Relaxed surfaces of CoSi3Be2 (I4cm)

Miller indices refer to the conventional cell with roughly a = 5.8 Å, c = 8.8 Å. A slab's termination, or an adsorbate's site, needn't be the most stable one. Unless it was free, the lattice is the bulk crystal's, which may come from another functional.

A (001) slab (12 Be, 6 Co and 18 Si atoms), relaxed in r2SCAN with the first 12 atoms held:
36
Lattice="5.7032 0 0 0 5.7032 0 0 0 25.7472" pbc="T T F"
Si 0 0 11.362
Si 2.852 2.852 11.362
Be 3.864 1.012 12.514
Be 1.012 1.839 12.514
Be 4.691 3.864 12.514
Be 1.839 4.691 12.514
Co 0 0 13.524
Co 2.852 2.852 13.524
Si 2.023 0.829 14.385
Si 4.874 2.023 14.385
Si 0.829 3.681 14.385
Si 3.681 4.874 14.385
Si 0 0 6.804
Si 2.852 2.852 6.804
Be 1.442 1.409 7.947
Be 4.294 1.442 7.947
Be 1.409 4.261 7.947
Be 4.261 4.294 7.947
Co 0 0 9.188
Co 2.852 2.852 9.188
Si 3.683 0.832 10.085
Si 0.832 2.02 10.085
Si 4.871 3.683 10.085
Si 2.02 4.871 10.085
Si 0 0 15.721
Si 2.852 2.852 15.721
Be 1.97 0.882 16.83
Be 4.821 1.97 16.83
Be 0.882 3.734 16.83
Be 3.734 4.821 16.83
Co 0 0 17.819
Co 2.852 2.852 17.819
Si 3.674 0.822 18.508
Si 0.822 2.029 18.508
Si 4.881 3.674 18.508
Si 2.029 4.881 18.508

A (110) slab (12 Be, 6 Co and 18 Si atoms), relaxed in r2SCAN with the first 12 atoms held:
36
Lattice="5.9334 0 0 -0.4514 5.9162 0 0 0 24.9458" pbc="T T F"
Si 5.571 1.487 11.043
Be 3.227 1.71 11.043
Si 1.231 3.207 11.043
Be 0.83 5.526 11.043
Si 3.175 5.305 12.215
Be 4.995 3.618 12.474
Co 4.366 1.453 13.059
Si 2.78 2.922 13.059
Co 1.173 4.411 13.059
Si -0.413 5.88 13.059
Be 2.254 0.66 13.644
Si 0.434 2.347 13.903
Si 4.495 0.277 6.839
Si 2.356 4.372 6.839
Be 4.184 2.559 7.03
Be 0.056 4.508 7.03
Si 0.359 2.416 7.963
Be 2.367 0.555 8.268
Si 2.784 2.965 8.861
Si 5.478 5.873 8.861
Co 4.332 1.447 9.082
Co 1.176 4.445 9.082
Be 5.033 3.583 9.563
Si 3.19 5.291 9.852
Si 4.491 0.184 15.094
Be 3.849 2.409 15.086
Si 2.448 4.383 15.094
Be 0.18 4.853 15.086
Si 0.456 2.326 16.368
Be 2.2 0.71 16.685
Co 4.32 1.443 16.978
Co 1.179 4.457 16.978
Si 2.764 2.94 17.246
Si -0.431 5.894 17.246
Be 4.96 3.651 17.476
Si 3.195 5.286 17.808

A (101) slab (12 Be, 6 Co and 18 Si atoms), relaxed in r2SCAN with the first 15 atoms held:
36
Lattice="5.7032 0 0 -2.8516 5.2032 0 0 0 28.2961" pbc="T T F"
Be 3.864 2.077 11.565
Si -0.829 4.196 11.745
Si 0 0.559 11.78
Si 2.023 3.542 12.744
Co 0 2.367 12.965
Be 1.839 0.968 13.258
Be 4.691 0.514 13.95
Si 3.681 2.633 14.131
Si 0 4.199 14.166
Si 0.829 1.979 15.129
Co 2.852 0.805 15.351
Be -1.839 4.608 15.644
Be 1.012 4.155 16.335
Si 4.874 1.07 16.516
Si 2.852 2.637 16.551
Si 0.338 3.51 7.424
Si 4.751 1.66 8.04
Co 2.921 0.32 8.385
Be 2.007 4.605 8.556
Si 2.532 2.473 8.857
Be -1.217 3.837 9.099
Si 0.88 0.739 9.374
Si 3.682 0.006 10.435
Co 2.845 3.914 10.615
Be 1.19 2.453 10.955
Si 2.013 0.407 17.519
Co 2.875 4.451 17.654
Be -1.098 2.972 18.102
Be 1.912 2.527 18.728
Si 0.766 4.583 18.953
Si -0.215 0.861 19.115
Co 0.022 2.77 19.963
Si -1.851 4.044 20.049
Be 3.699 1.65 20.223
Be 1.513 1.032 20.507
Si 2.017 2.992 21.078

A (100) slab (16 Be, 8 Co and 24 Si atoms), relaxed in r2SCAN with the first 16 atoms held:
48
Lattice="5.7032 0 0 0 8.7044 0 0 0 24.5992" pbc="T T F"
Si 2.852 0.053 10.874
Co 2.852 2.215 10.874
Si 2.852 4.405 10.874
Co 2.852 6.567 10.874
Si 0.829 3.076 11.703
Si 4.874 7.428 11.703
Be 4.691 1.205 11.886
Be 1.012 5.557 11.886
Be 1.839 1.205 12.713
Be 3.864 5.557 12.713
Si 3.681 3.076 12.896
Si 2.023 7.428 12.896
Si 0 0.053 13.725
Co 0 2.215 13.725
Si 0 4.405 13.725
Co 0 6.567 13.725
Si 3.78 2.614 6.972
Si 1.923 6.966 6.972
Be 2.074 1.158 7.305
Be 3.629 5.51 7.305
Si 5.594 4.302 7.882
Si 0.109 8.654 7.882
Co 0.12 2.126 8.133
Co 5.583 6.478 8.133
Si 2.116 3.155 8.694
Si 3.587 7.507 8.694
Be 3.869 1.228 8.934
Be 1.834 5.581 8.934
Be 1.173 1.183 9.722
Be 4.53 5.535 9.722
Si 4.884 3.042 10.002
Si 0.819 7.394 10.002
Si 2.033 3.042 14.597
Si 3.671 7.394 14.597
Be 4.024 1.183 14.877
Be 1.679 5.535 14.877
Be 1.017 1.228 15.665
Be 4.686 5.581 15.665
Si 4.968 3.155 15.905
Si 0.735 7.507 15.905
Co 2.972 2.126 16.466
Co 2.731 6.478 16.466
Si 2.742 4.302 16.717
Si 2.961 8.654 16.717
Be 4.926 1.158 17.294
Be 0.778 5.51 17.294
Si 0.929 2.614 17.627
Si 4.775 6.966 17.627
